Relaxed structures: amorphous SiO2/HfO2 with an oxide layer of 75% Yb and 25% La

Each slab has the added oxide between SiO2 below and HfO2 above. Learned potentials melted, quenched and relaxed it. DFT then relaxed only its middle, for up to 12 steps.

A slab (Hf24La2O108Si24Yb6), relaxed in r2SCAN:
164
Lattice="10.5 0 0 0 10.5 0 0 0 29" pbc="T T F"
O 3.771 7.743 5.174
O 9.585 5.311 5.278
O 9.465 2.635 5.401
O 9.933 0.17 5.452
O 1.26 6.575 5.451
O 5.697 9.625 5.455
O 1.648 9.165 5.552
O 7.476 1.032 5.815
O 9.752 8.157 5.831
O 6.062 6.858 5.945
Si 2.315 7.725 5.87
Si 10.224 6.617 6.016
Si 5.131 8.196 5.961
Si 9.016 1.282 6.169
O 4.958 1.707 6.152
Si 9.757 3.975 6.206
Si 0.182 9.459 6.168
Si 6.038 0.501 6.278
O 5.662 4.224 6.52
O 0.708 3.971 6.923
Si 4.71 3.021 7.09
O 3.136 3.356 7.117
Si 5.891 5.716 7.119
O 8.655 4.036 7.394
O 2.402 7.455 7.481
O 4.741 8.423 7.532
O 9.818 6.382 7.587
O 0.458 9.829 7.744
O 6.136 0.165 7.837
O 9.345 1.273 7.789
Si 1.774 3.389 7.988
O 4.539 5.926 8.011
O 7.151 5.95 8.108
Si 8.667 5.42 8.228
Si 3.788 7.325 8.287
O 1.317 1.88 8.419
Si 0.189 0.711 8.578
O 5.104 2.772 8.634
O 1.832 4.254 9.365
Si 5.955 10.285 9.406
O 9.044 4.997 9.722
O 3.574 7.608 9.835
O 4.342 10.292 9.85
O 6.776 9.002 9.956
O 10.237 0.527 10.082
O 6.498 1.146 10.173
Si 5.562 2.491 10.163
O 4.069 2.181 10.877
Si 1.863 4.921 10.856
O 5.839 6.769 10.936
O 0.626 6.005 10.962
O 8.526 7.136 11.034
Si 3.651 0.584 11.098
O 3.459 5.378 11.054
Si 9.478 5.804 11.06
Si 4.221 6.866 11.137
Si 7.043 7.875 11.167
O 2.053 0.606 11.29
O 6.237 3.438 11.264
Si 0.406 0.547 11.55
O 0.089 9.552 12.104
O 1.795 3.964 12.171
Yb 8.107 2.838 12.282
O 9.234 4.776 12.29
O 4.468 0.22 12.422
O 10.148 1.718 12.422
O 3.833 7.57 12.488
O 6.953 8.53 12.612
Yb 3.959 3.524 12.754
O 7.043 0.962 13.339
Si 5.474 0.583 13.652
Si 0.237 9.351 13.671
O 4.907 4.864 13.789
O 1.468 10.413 14.005
La 0.239 4.064 14.102
O 0.678 7.901 14.154
O 4.871 1.99 14.281
O 8.455 3.284 14.339
Yb 4.592 6.827 14.269
O 2.352 2.498 14.427
O 9.388 9.768 14.441
Yb 7.336 8.824 14.629
O 5.296 9.844 14.7
Si 1.681 1.135 15.002
Yb 8.651 1.271 15.09
O 6.606 6.922 15.107
O 2.898 5.775 15.43
O 3.329 8.215 15.597
O 0.266 1.466 15.717
O 0.203 5.722 15.815
Hf 1.549 7.318 15.825
O 7.446 10.421 16.032
Hf 4.104 2.255 16.147
O 2.704 0.612 16.188
La 7.147 5.027 16.169
O 5.029 3.913 16.577
Hf 4.223 9.656 16.583
O 2.498 3.238 17.144
O 5.184 0.97 17.171
O 9.077 4.016 17.176
Hf 3.452 5.069 17.224
O 5.85 8.789 17.281
O 8.759 1.466 17.404
O 1.075 8.716 17.355
Yb 0.079 0.24 17.616
O 8.587 6.623 17.629
Hf 10.236 5.499 17.786
O 1.829 6.267 17.802
O 5.144 6.081 17.894
Hf 7.148 0.115 17.987
O 9.02 9.524 18.212
O 3.533 9.038 18.452
O 7.077 3.92 18.764
Hf 8.828 2.833 18.898
Hf 5.266 7.959 19.03
Hf 1.923 7.865 19.069
Hf 8.522 7.899 19.149
Hf 2.016 2.873 19.189
O 0.154 4.077 19.157
O 3.607 4.26 19.201
O 0.228 1.494 19.34
O 7.353 1.433 19.541
Hf 5.538 4.761 19.469
O 10.473 7.062 19.519
O 6.882 9.144 19.451
O 3.24 1.495 19.625
O 6.812 6.576 19.686
O 3.572 6.88 19.72
O 1.775 2.834 21.232
O 5.281 2.833 21.225
O 8.779 2.834 21.228
O 1.78 8.085 21.242
O 5.282 8.086 21.242
O 8.784 8.088 21.243
O 1.78 0.307 21.429
O 5.28 0.306 21.428
O 8.78 0.307 21.436
O 1.781 5.559 21.429
O 5.281 5.559 21.425
O 8.78 5.562 21.43
Hf 0.029 1.425 21.718
Hf 3.53 1.423 21.712
Hf 7.03 1.422 21.713
Hf 0.031 6.677 21.724
Hf 3.531 6.676 21.723
Hf 7.031 6.677 21.722
Hf 1.78 4.088 22.816
Hf 5.28 4.086 22.81
Hf 8.778 4.086 22.814
Hf 1.78 9.341 22.824
Hf 5.279 9.341 22.825
Hf 8.78 9.339 22.828
O 0.026 2.794 23.189
O 3.531 2.795 23.181
O 7.029 2.792 23.183
O 0.03 5.235 23.244
O 3.532 5.235 23.243
O 7.028 5.234 23.243
O 0.033 8.047 23.199
O 3.53 8.047 23.196
O 7.031 8.044 23.198
O 3.53 10.49 23.246
O 7.027 10.488 23.249
O 0.031 10.49 23.25

A slab (Hf24La2O108Si24Yb6), relaxed in r2SCAN:
164
Lattice="10.5 0 0 0 10.5 0 0 0 29" pbc="T T F"
O 0.125 0.099 5.122
O 0.422 7.996 5.179
O 2.744 9.601 5.329
O 8.546 9.056 5.426
O 8.246 1.367 5.546
Si 1.164 9.407 5.588
O 7.656 3.997 5.731
O 8.871 6.288 5.689
Si 9.131 0.048 5.829
Si 9.46 7.758 5.909
O 4.395 0.877 6.279
O 6.388 6.367 6.266
O 4.925 8.612 6.344
Si 7.792 2.586 6.536
Si 7.702 5.45 6.465
Si 3.871 9.848 6.514
O 3.899 6.18 6.986
Si 5.206 7.167 7.027
O 3.931 3.467 7.09
O 6.352 2.299 7.19
O 1.158 9.436 7.199
Si 4.771 2.083 7.322
O 9.624 7.905 7.545
O 9.299 10.493 7.458
O 8.867 2.793 7.747
Si 3.706 4.853 7.922
Si 10.282 9.322 8.006
O 7.91 5.144 8.071
O 3.472 9.816 8.101
O 2.251 5.004 8.621
O 5.641 7.363 8.592
O 4.45 1.598 8.835
Si 8.786 3.986 8.858
O 4.899 4.967 9.084
O 10.284 4.452 9.163
Si 3.968 0.152 9.374
O 0.73 6.876 9.523
Si 1.052 5.309 9.631
O 0.048 9.409 9.575
Si 5.436 6.332 9.843
O 5.174 9.861 10.129
O 8.05 3.546 10.217
O 2.777 0.256 10.478
Si 0.424 8.125 10.481
O 6.817 6.487 10.76
O 4.298 6.624 11.007
O 1.385 4.952 11.187
O 1.831 8.37 11.297
O 9.802 7.909 11.579
Si 2.51 9.762 11.738
Si 5.383 9.879 11.733
Si 8.4 3.131 11.763
O 8.797 1.594 11.939
O 1.224 2.443 12.116
O 5.871 0.81 12.245
O 9.643 4.122 12.236
O 6.532 8.782 12.172
Si 0.758 3.967 12.321
Si 6.883 7.169 12.259
O 4.127 4.341 12.489
Si 4.263 5.912 12.507
O 3.954 9.492 12.458
O 7.194 3.509 12.787
O 1.429 10.37 12.782
O 5.76 6.341 13.137
Yb 5.139 2.668 13.304
O 8.116 6.946 13.291
Si 1.53 1.431 13.353
La 7.878 0.347 13.51
O 3.231 6.703 13.5
La 10.471 7.547 13.639
O 3.099 1.571 13.745
O 1.24 4.427 13.8
Yb 7.545 5.122 14.431
O 0.373 1.513 14.479
O 5.716 1.218 14.927
O 5.789 4 14.893
O 9.688 5.434 15.004
Si 3.044 6.954 15.112
O 9.71 9.226 15.098
Yb 3.763 0.178 15.325
Si 0.71 4.945 15.267
O 1.457 6.452 15.339
O 3.133 8.509 15.486
O 8.375 1.308 15.562
O 6.725 9.377 15.586
Hf 10.162 0.498 16.084
O 3.78 5.845 16.056
O 3.667 2.395 16.286
O 7.357 6.181 16.323
Yb 8.219 8.179 16.338
O 1.852 0.371 16.373
O 1.186 4.039 16.512
Hf 4.687 4.082 16.471
Hf 6.648 0.568 16.568
O 4.666 10.48 17.345
Hf 2.058 2.341 17.525
O 8.432 10.16 17.541
O 0.133 1.25 17.907
O 6.059 4.137 17.918
O 1.124 7.668 17.867
Yb 2.544 9.269 17.951
O 9.06 4.138 18.059
O 3.43 4.047 18.209
Hf 7.773 5.58 18.235
Yb 2.51 6.039 18.192
O 8.827 7.352 18.188
O 3.969 7.621 18.158
O 6.507 1.353 18.565
O 2.672 0.866 18.861
Hf 7.985 0.248 19.403
Hf 4.738 0.543 19.37
O 1.28 2.873 19.44
O 0.886 5.758 19.521
O 6.265 6.047 19.532
Hf 10.383 7.633 19.479
O 6.335 9.469 19.548
Hf 10.215 4.145 19.636
Hf 4.912 4.268 19.621
O 1.021 9.446 19.588
Hf 5.185 7.756 19.678
Hf 0.72 0.877 19.833
O 9.194 1.953 20.098
O 4.348 2.383 20.139
O 3.785 5.863 20.115
O 3.824 9.33 20.111
O 8.945 5.74 20.154
O 9.064 9.286 20.173
O 5.089 0.557 21.74
O 5.089 4.064 21.745
O 5.088 7.557 21.742
O 10.341 0.559 21.752
O 10.34 4.061 21.753
O 10.341 7.555 21.752
O 2.562 0.557 21.938
O 7.813 0.558 21.942
O 2.559 4.061 21.932
O 7.814 4.059 21.942
O 2.559 7.555 21.938
O 7.813 7.559 21.944
Hf 3.678 2.31 22.22
Hf 8.931 2.308 22.232
Hf 3.679 5.809 22.224
Hf 8.931 5.81 22.236
Hf 3.677 9.306 22.222
Hf 8.929 9.309 22.234
Hf 1.096 0.557 23.333
Hf 6.339 0.557 23.326
Hf 1.097 4.058 23.333
Hf 6.343 4.059 23.329
Hf 1.094 7.556 23.336
Hf 6.338 7.558 23.33
O 2.244 2.311 23.749
O 5.046 2.309 23.694
O 10.301 2.308 23.706
O 5.045 5.817 23.703
O 10.298 5.814 23.712
O 5.046 9.31 23.695
O 10.302 9.31 23.705
O 7.487 2.308 23.753
O 2.243 5.803 23.756
O 7.487 5.807 23.758
O 2.244 9.305 23.755
O 7.488 9.309 23.758

A slab (Hf24La2O108Si24Yb6), relaxed in r2SCAN:
164
Lattice="10.5 0 0 0 10.5 0 0 0 29" pbc="T T F"
O 7.008 1.477 5.204
O 7.602 4.289 5.237
O 7.91 9.407 5.289
O 3.692 1.853 5.404
O 3.615 4.779 5.505
O 8.846 6.849 5.462
O 2.352 7.379 5.58
O 5.194 10.15 5.608
O 0.074 8.82 5.812
Si 6.789 10.482 5.848
O 2.514 9.981 5.906
Si 7.038 2.917 5.974
Si 9.007 8.393 6.015
Si 7.943 5.652 6.109
Si 3.836 0.393 6.158
Si 3.943 3.288 6.159
Si 2.973 6.073 6.327
Si 1.629 8.667 6.3
O 6.534 6.389 6.421
O 5.534 3.272 6.514
O 8.116 2.613 7.14
O 1.665 5.462 7.078
O 4.109 6.675 7.333
O 2.869 3.189 7.388
O 8.678 5.124 7.473
O 6.96 10.434 7.469
O 8.649 8.45 7.613
O 0.127 3.354 7.692
O 3.984 0.674 7.763
Si 5.672 6.67 7.753
Si 1.584 4.051 7.856
O 1.655 8.47 7.927
Si 9.042 3.619 7.988
O 6.181 8.06 8.448
Si 7.398 9.168 8.389
O 5.913 5.393 8.721
Si 3.502 0.671 9.298
O 1.992 0.085 9.41
Si 1.454 9.057 9.388
O 1.383 4.25 9.514
O 9.139 3.597 9.605
O 10.41 8.934 9.733
O 3.604 2.154 9.883
O 7.894 9.611 9.851
Si 5.446 5.415 10.321
O 3.967 6.127 10.301
O 4.437 10.261 10.264
Si 0.127 3.609 10.364
O 2.309 8.186 10.417
O 0.438 2.048 10.743
O 5.254 3.895 10.79
Si 9.21 9.177 10.761
Si 4.152 2.836 11.244
Si 3.302 7.257 11.23
O 6.343 6.097 11.47
O 8.76 7.979 11.685
O 9.71 10.368 11.729
O 10.301 4.354 11.783
O 4.566 8.177 11.779
Si 4.637 9.854 11.818
Si 10.392 1.266 12.05
O 2.869 3.187 12.172
O 4.899 1.829 12.3
O 6.179 10.01 12.295
Yb 6.853 7.923 12.376
O 2.466 6.692 12.496
O 9.129 2.121 12.664
Si 9.327 3.732 12.938
O 3.506 10.204 12.941
O 7.854 4.321 12.982
O 1.03 1.164 13.21
Hf 3.019 1.688 13.48
O 4.359 5.218 13.525
Yb 6.466 1.131 13.807
Hf 6.246 4.997 13.898
Si 3.113 6.19 13.888
O 7.124 6.921 14.207
O 10.083 3.8 14.384
O 6.085 3.268 14.85
O 3.731 7.414 14.779
O 4.577 1.127 14.858
O 6.367 9.717 14.94
O 2.133 5.487 14.963
O 2.515 2.48 15.25
O 8.111 1.23 15.312
Yb 4.019 9.511 15.278
Hf 0.164 5.456 15.497
O 0.104 7.41 15.624
La 0.394 1.514 15.652
O 8.495 5.403 15.752
Si 7.413 6.622 15.818
O 1.934 9.918 15.764
O 5.995 5.798 16.045
Hf 7.762 9.979 16.301
Hf 4.355 2.464 16.416
Yb 7.838 3.246 16.363
Yb 3.948 6.338 16.717
O 7.863 7.867 16.745
Hf 0.834 8.683 16.906
O 9.758 10.038 16.877
O 4.71 8.402 17.001
O 0.279 4.537 17.132
O 9.567 2.249 17.422
O 6.102 2.534 17.389
O 3.639 4.17 17.427
O 3.802 0.916 17.539
O 2.352 7.412 17.699
O 6.903 10.398 18.005
O 7.979 4.184 18.288
O 10.488 7.654 18.58
Hf 5.482 9.12 18.587
O 1.285 10.114 18.655
Yb 9.903 0.604 18.929
Hf 9.895 3.999 18.854
O 1.44 2.404 19.071
O 6.515 7.605 19.077
Hf 2.77 0.756 19.234
Hf 2.765 4.015 19.268
Hf 8.49 7.567 19.275
O 1.088 5.179 19.454
Hf 1.696 7.031 19.513
La 6.682 2.831 19.554
O 3.535 5.88 19.753
O 3.954 9.588 19.802
O 9.121 2.38 19.906
O 4.016 2.457 19.851
O 9.123 5.801 19.887
O 9.025 9.379 19.878
O 2.553 0.619 21.469
O 7.803 0.602 21.468
O 2.554 4.113 21.462
O 7.803 4.103 21.463
O 2.553 7.621 21.466
O 7.803 7.605 21.467
O 5.083 0.61 21.662
O 10.332 0.612 21.665
O 5.082 4.11 21.658
O 10.332 4.11 21.664
O 5.082 7.613 21.66
O 10.33 7.615 21.666
Hf 3.967 2.361 21.948
Hf 3.97 5.862 21.944
Hf 9.22 5.859 21.949
Hf 9.218 2.359 21.95
Hf 3.966 9.362 21.951
Hf 9.216 9.362 21.953
Hf 6.555 4.105 23.048
Hf 1.303 0.615 23.056
Hf 6.552 0.605 23.053
Hf 1.308 4.112 23.051
Hf 1.305 7.615 23.053
Hf 6.553 7.605 23.051
O 2.601 2.368 23.424
O 7.847 2.353 23.421
O 7.852 5.849 23.422
O 2.604 5.865 23.417
O 2.599 9.366 23.426
O 7.847 9.35 23.427
O 0.158 2.364 23.48
O 5.406 2.358 23.475
O 0.163 5.864 23.475
O 5.41 5.859 23.472
O 0.156 9.367 23.482
O 5.405 9.358 23.479

A slab (Hf24La2O108Si24Yb6), relaxed in r2SCAN:
164
Lattice="10.5 0 0 0 10.5 0 0 0 29" pbc="T T F"
O 0.666 5.363 5.099
O 9.705 2.914 5.181
O 4.953 0.424 5.54
O 2.442 7.147 5.469
O 10.183 0.298 5.608
O 7.594 1.298 5.619
O 0.193 8.203 5.706
O 2.316 9.972 5.706
Si 10.303 4.247 5.915
O 4.221 5.457 5.947
Si 0.956 6.766 5.923
Si 9.18 1.547 5.958
O 5.508 2.968 6.075
Si 6.073 1.426 6.222
O 6.653 5.391 6.213
O 4.506 8.368 6.168
Si 0.749 9.684 6.171
Si 3.874 9.891 6.243
O 9.153 5.271 6.374
Si 3.725 6.947 6.405
Si 5.353 4.503 6.592
O 0.578 3.699 7.236
Si 7.882 5.614 7.218
O 0.909 6.389 7.522
O 9.308 1.839 7.556
O 6.154 0.969 7.788
O 0.769 9.697 7.805
O 3.804 10.355 7.807
O 7.91 7.113 7.869
O 3.369 6.848 8.001
O 5.13 4.514 8.213
Si 10.492 2.656 8.332
O 7.689 4.542 8.439
O 1.204 1.643 8.71
Si 2.011 6.292 8.707
Si 4.909 0.551 8.757
Si 0.944 0.085 9.175
Si 6.31 4.734 9.275
O 4.4 1.959 9.402
O 2.207 4.874 9.478
Si 7.614 7.237 9.526
O 9.973 3.443 9.61
O 6.369 6.222 9.834
O 1.77 7.377 9.894
O 5.148 10.179 10.047
O 10.078 0.029 10.111
O 6.983 8.587 10.116
O 2.143 10.215 10.224
O 8.865 6.812 10.446
O 6.044 3.808 10.543
Si 4.88 2.626 10.78
O 4.382 7.779 10.754
Si 5.592 8.908 10.918
Si 2.427 4.534 11.071
Si 2.835 7.439 11.103
Si 10.055 3.5 11.219
O 3.626 3.497 11.343
Si 9.909 0.459 11.686
O 1.064 3.919 11.665
O 8.973 4.56 11.733
O 9.677 2.053 11.79
O 2.868 5.947 11.801
O 5.747 1.853 11.854
Si 2.232 10.141 11.876
Si 8.966 6.205 11.992
O 2.383 8.515 12.221
O 0.785 0.072 12.45
O 5.662 9.187 12.494
O 3.369 0.423 12.617
O 10.328 6.738 12.634
O 8.762 10.266 12.58
O 7.67 6.358 12.936
Yb 6.341 4.106 12.97
Yb 5.251 0.666 13.522
La 4.443 7.434 13.946
O 4.986 2.832 14.088
O 5.53 5.568 14.22
Si 8.745 10.355 14.232
O 7.754 3.645 14.308
Yb 0.108 7.442 14.547
O 7.259 0.465 14.646
O 9.66 1.081 14.843
O 9.188 8.969 14.906
O 2.217 7.593 15.057
Yb 7.352 6.36 15.166
O 6.045 8.047 15.364
Hf 7.967 2.264 15.643
O 9.502 6.111 15.692
O 4.654 0.76 15.763
Hf 4.45 2.684 15.93
Yb 0.657 2.028 16.185
O 2.494 3.032 16.243
O 9.512 3.311 16.279
O 6.369 3.11 16.607
O 3.56 5.508 16.748
Hf 2.508 7.162 16.93
La 6.025 9.672 17.079
O 7.555 5.678 17.343
O 8.06 0.857 17.447
Hf 9.555 4.984 17.411
O 0.999 5.695 17.474
O 0.72 0.629 17.65
O 4.076 8.203 17.668
O 0.834 8.225 17.783
O 7.906 8.444 17.852
O 4.376 3.314 18.062
Hf 2.478 4.307 18.052
Yb 9.661 9.743 18.093
O 0.681 3.232 18.221
Hf 6.319 4.329 18.294
O 8.201 3.539 18.67
O 5.912 0.785 19.067
O 2.691 6.086 19.193
O 9.501 6.05 19.23
Hf 7.751 1.701 19.307
O 5.886 6.038 19.283
Hf 7.717 7.225 19.346
O 2.789 0.741 19.372
Hf 1.029 1.635 19.413
Hf 0.788 7.174 19.461
Hf 4.279 7.448 19.523
Hf 4.327 1.893 19.563
O 9.576 0.928 19.688
O 2.583 3.268 19.936
O 6.056 8.485 19.925
O 9.617 8.511 19.923
O 6.078 3.201 19.986
O 2.524 8.416 20.036
O 0.81 2.102 21.581
O 4.313 2.099 21.576
O 7.812 2.103 21.576
O 0.819 7.352 21.563
O 4.313 7.351 21.574
O 7.812 7.353 21.567
O 0.818 4.627 21.765
O 4.316 4.627 21.766
O 7.816 4.63 21.764
O 0.816 9.882 21.76
O 4.317 9.878 21.773
O 7.814 9.88 21.767
Hf 9.565 8.768 22.046
Hf 2.566 3.511 22.06
Hf 6.066 3.513 22.055
Hf 9.565 3.515 22.061
Hf 2.565 8.764 22.052
Hf 6.066 8.765 22.057
Hf 0.819 6.104 23.149
Hf 0.815 0.847 23.161
Hf 4.316 0.85 23.162
Hf 7.816 0.851 23.16
Hf 4.317 6.098 23.157
Hf 7.817 6.103 23.152
O 2.565 2.143 23.536
O 6.063 2.144 23.531
O 9.559 2.147 23.538
O 2.56 7.396 23.527
O 6.069 7.393 23.529
O 9.567 7.398 23.517
O 2.568 4.953 23.581
O 6.067 4.951 23.58
O 9.568 4.958 23.579
O 2.562 10.201 23.58
O 6.068 10.201 23.588
O 9.568 10.203 23.577

A slab (Hf24La2O108Si24Yb6), relaxed in r2SCAN:
164
Lattice="10.5 0 0 0 10.5 0 0 0 30" pbc="T T F"
O 9.567 7.525 5.44
O 6.724 8.22 5.419
O 1.742 6.793 5.896
O 4.538 7.1 5.94
Si 8.147 7.855 6.208
Si 0.199 6.823 6.418
Si 5.357 8.448 6.357
O 7.968 3.675 6.589
O 10.166 5.298 6.668
Si 3.17 6.574 6.668
O 4.016 9.436 6.699
O 6.979 1.038 6.881
O 5.403 3.307 6.869
O 3.407 5.007 6.92
O 8.493 9.266 6.99
O 7.877 6.436 7.053
Si 6.842 2.643 7.217
Si 8.683 5.002 7.274
O 6.141 8.973 7.714
Si 7.304 10.127 7.702
Si 4.506 4.257 7.835
O 0.11 7.643 7.82
O 3.148 7.397 8.073
Si 3.329 9.028 8.148
O 1.824 9.548 8.397
O 5.345 5.358 8.749
O 6.963 2.756 8.827
O 3.683 3.305 8.847
O 8.854 4.557 8.848
Si 0.592 8.653 8.984
O 7.638 0.006 9.228
O 9.391 1.949 9.474
O 4.172 9.455 9.463
O 10.077 9.801 9.467
Si 8.34 3.228 9.626
Si 9.022 0.415 10.013
Si 5.3 5.872 10.247
O 6.822 6.457 10.198
O 0.822 7.76 10.358
Si 3.779 3.354 10.479
O 4.344 7.128 10.72
Si 4.722 8.722 10.843
O 2.303 3.902 10.862
O 4.821 4.513 11.022
O 4.155 1.891 11.103
O 8.053 3.777 11.14
Si 7.33 7.24 11.512
O 8.934 7.47 11.474
O 6.282 8.565 11.53
O 8.761 0.46 11.58
Si 0.028 7.103 11.619
O 0.35 5.487 11.658
O 3.919 9.677 11.909
Si 1.216 4.182 12.005
Si 4.024 0.796 12.319
O 0.466 2.716 12.29
Si 7.52 4.452 12.565
O 6.983 6.043 12.597
O 2.645 1.225 13.08
O 0.543 7.65 13.066
O 6.575 3.356 13.211
O 5.284 0.72 13.308
La 7.631 1.28 13.367
Si 1.565 2.356 13.48
O 2.046 4.003 13.478
O 8.823 4.588 13.575
O 7.773 9.212 14.144
Si 0.682 7.696 14.668
La 5.521 9.209 14.776
O 1.1 2.158 14.97
Si 8.611 4.221 15.148
O 1.454 9.031 15.223
O 8.496 2.623 15.275
O 1.577 6.566 15.418
O 9.673 7.708 15.355
Si 8.604 9.011 15.52
O 4.424 7.384 15.821
O 6.474 0.436 15.886
O 9.929 4.813 15.949
O 7.395 5.126 15.884
O 9.451 10.308 15.983
Yb 1.526 4.121 16.13
O 3.472 9.962 16.523
Yb 1.495 0.791 16.609
Hf 2.657 8.081 16.553
O 7.597 8.304 16.642
Yb 5.342 5.715 16.79
Yb 8.264 1.357 16.94
O 3.455 4.82 16.966
Yb 8.801 6.33 16.986
O 3.041 2.272 17.091
Yb 4.897 1.1 17.221
O 0.332 2.574 17.368
O 6.521 2.582 17.459
O 1.398 7.762 18.065
O 5.755 7.121 18.379
O 5.672 10.113 18.63
O 1.132 10.402 18.585
Hf 3.401 3.63 18.698
O 1.501 4.79 18.684
O 8.577 4.856 18.734
O 5.308 4.662 18.808
O 8.854 7.482 18.783
O 8.705 10.029 18.775
O 8.704 2.274 18.923
Hf 7.024 8.6 18.945
Hf 10.481 8.737 19.112
Hf 0.079 3.265 19.227
Hf 6.953 3.376 19.224
O 4.664 2.089 19.273
O 1.981 2.47 19.639
O 3.483 7.105 20.158
Hf 1.834 6.039 20.314
Hf 5.227 6.139 20.261
Hf 5.287 0.559 20.378
Hf 1.622 0.691 20.381
Hf 8.658 0.785 20.395
Hf 8.755 6.069 20.388
O 0.139 7.188 20.454
O 7.001 7.244 20.528
O 6.913 1.881 20.588
O 10.377 1.833 20.672
O 3.439 4.621 20.705
O 6.995 4.716 20.836
O 10.377 4.665 20.812
O 6.996 9.838 20.803
O 10.467 9.838 20.835
O 3.435 10.295 20.794
O 1.704 0.579 22.471
O 5.216 0.58 22.468
O 8.709 0.585 22.468
O 1.713 5.828 22.463
O 5.208 5.83 22.466
O 8.708 5.833 22.463
O 1.71 3.299 22.659
O 5.209 3.301 22.656
O 8.709 3.306 22.663
O 1.707 8.551 22.66
O 5.208 8.552 22.665
O 8.708 8.556 22.659
Hf 3.459 4.417 22.946
Hf 6.958 4.419 22.946
Hf 10.46 4.417 22.946
Hf 3.458 9.665 22.951
Hf 6.958 9.671 22.953
Hf 10.458 9.671 22.952
Hf 1.707 7.078 24.049
Hf 8.707 7.083 24.048
Hf 1.708 1.832 24.054
Hf 5.21 1.833 24.05
Hf 8.709 1.833 24.055
Hf 5.207 7.08 24.052
O 3.461 0.536 24.421
O 6.963 0.538 24.428
O 10.456 0.537 24.429
O 3.459 5.784 24.421
O 6.957 5.787 24.42
O 10.461 5.787 24.417
O 3.459 2.978 24.476
O 6.956 2.981 24.475
O 10.46 2.98 24.477
O 3.455 8.227 24.479
O 6.958 8.229 24.478
O 10.456 8.228 24.476

A slab (Hf24La2O108Si24Yb6), relaxed in r2SCAN:
164
Lattice="10.5 0 0 0 10.5 0 0 0 29" pbc="T T F"
O 8.241 4.316 5.085
O 5.349 4.508 5.217
O 0.232 5.026 5.204
O 10.277 2.437 5.606
O 2.716 5.594 5.618
O 0.695 7.567 5.675
Si 9.689 3.949 5.79
Si 6.854 4.629 5.899
O 0.072 10.287 5.853
O 8.18 1.117 6.047
Si 1.188 6.043 6.022
O 2.595 9.152 6.033
Si 3.985 4.705 6.143
O 5.634 1.477 6.266
Si 0.996 9.025 6.341
Si 9.772 1.103 6.405
O 3.477 3.138 6.382
O 6.851 6.189 6.409
O 5.046 8.304 6.846
Si 7.044 1.832 6.961
Si 4.295 1.884 7.079
O 6.988 3.467 7.051
Si 3.743 9.258 7.183
Si 5.669 6.847 7.349
O 3.729 0.395 7.396
O 9.613 4.097 7.418
O 4.532 5.652 7.393
O 0.929 5.877 7.633
O 0.747 9.041 7.952
O 9.845 1.242 8.056
O 7.288 1.22 8.458
O 4.702 2.615 8.463
Si 10.188 5.199 8.456
O 3.22 8.6 8.576
O 8.946 6.193 8.741
O 6.398 7.083 8.774
Si 8.738 1.365 9.243
Si 1.806 9.252 9.194
Si 7.834 7.036 9.548
O 8.49 8.52 9.594
Si 4.463 3.207 9.925
O 0.212 4.614 9.868
O 2.362 0.032 9.997
O 8.983 2.739 10.046
O 3.374 4.482 9.959
O 1.133 2.228 10.273
O 5.929 3.704 10.258
O 9.14 0.265 10.399
O 0.65 8.849 10.363
Si 9.512 9.217 10.593
Si 10.416 3.228 10.697
O 3.757 2.056 10.833
Si 2.304 1.358 10.972
O 1.893 6.741 11.006
Si 2.886 5.479 11.115
O 7.585 6.602 11.07
Yb 6.214 5.027 11.707
O 4.278 6.242 11.653
O 9.573 8.636 12.123
O 10.393 3.287 12.278
O 2.36 4.621 12.414
Hf 1.168 8.101 12.365
O 2.006 1.056 12.556
O 3.209 8.554 12.651
O 5.146 3.727 12.882
O 7.928 4.783 12.996
Si 4.192 7.286 12.951
O 5.729 7.466 13.286
O 0.736 6.51 13.504
La 7.969 7.262 13.489
Si 1.936 5.4 13.773
Yb 0.688 2.373 13.973
O 3.305 6.377 14.116
O 1.164 9.267 14.08
Si 5.246 3.049 14.289
Yb 3.084 10.472 14.291
Si 8.089 4 14.387
O 4.51 1.602 14.534
O 6.9 2.885 14.699
O 9.313 2.991 14.741
O 1.31 4.375 14.829
O 9.899 0.436 14.954
O 9.542 8.087 15.139
Si 0.015 9.414 15.261
O 8.106 5.312 15.398
O 4.052 9.02 15.425
O 4.713 4.003 15.479
O 7.037 0.075 15.682
O 1.985 1.322 15.881
Yb 10.262 6.018 15.896
Hf 8.411 1.457 16.019
Hf 3.622 7.21 16.243
O 5.869 7.368 16.179
O 1.627 6.802 16.395
Yb 4.044 2.25 16.72
Hf 5.927 9.349 16.696
O 0.71 9.469 16.728
Yb 6.274 5.171 16.915
O 8.49 2.993 17.261
O 4.286 5.71 17.405
O 4.581 0.178 17.51
O 9.388 0.546 17.627
O 5.736 3.116 17.632
Hf 0.966 0.896 17.653
O 9.545 6.381 17.814
O 3.419 8.088 18.025
O 7.043 9.416 18.336
O 0.54 2.834 18.421
O 2.999 2.638 18.477
La 1.042 7.691 18.551
O 6.495 6.466 18.764
O 1.94 10.295 18.938
Hf 9.087 2.926 19.175
O 2.3 5.598 19.218
Hf 4.386 6.444 19.257
Hf 3.879 10.057 19.299
O 7.52 4.292 19.392
Hf 8.375 6.217 19.44
Hf 8.475 10.24 19.41
O 7.467 1.546 19.494
Hf 5.954 2.904 19.515
Hf 1.954 3.723 19.622
O 9.496 8.296 19.825
O 4.757 1.248 20.004
O 9.93 1.164 20.01
O 4.75 4.59 20.002
O 9.957 4.734 19.974
O 4.686 8.346 20.028
O 3.307 3.027 21.577
O 8.556 3.021 21.577
O 3.306 6.522 21.576
O 8.555 6.525 21.576
O 3.305 10.021 21.575
O 8.555 10.023 21.578
O 0.586 3.022 21.773
O 5.835 3.022 21.774
O 0.584 6.518 21.773
O 5.834 6.524 21.772
O 0.582 10.021 21.773
O 5.835 10.023 21.773
Hf 4.723 1.272 22.057
Hf 9.971 1.272 22.059
Hf 4.721 4.773 22.06
Hf 9.971 4.77 22.06
Hf 4.721 8.274 22.059
Hf 9.97 8.269 22.059
Hf 2.059 3.022 23.163
Hf 7.308 3.022 23.163
Hf 2.058 6.519 23.163
Hf 7.307 6.523 23.162
Hf 2.057 10.02 23.16
Hf 7.309 10.022 23.164
O 3.355 1.274 23.528
O 8.605 1.275 23.535
O 3.355 4.775 23.535
O 8.602 4.773 23.532
O 3.356 8.272 23.534
O 8.606 8.272 23.535
O 0.914 1.272 23.586
O 6.163 1.272 23.588
O 0.912 4.77 23.589
O 6.161 4.774 23.587
O 0.914 8.27 23.583
O 6.164 8.275 23.586
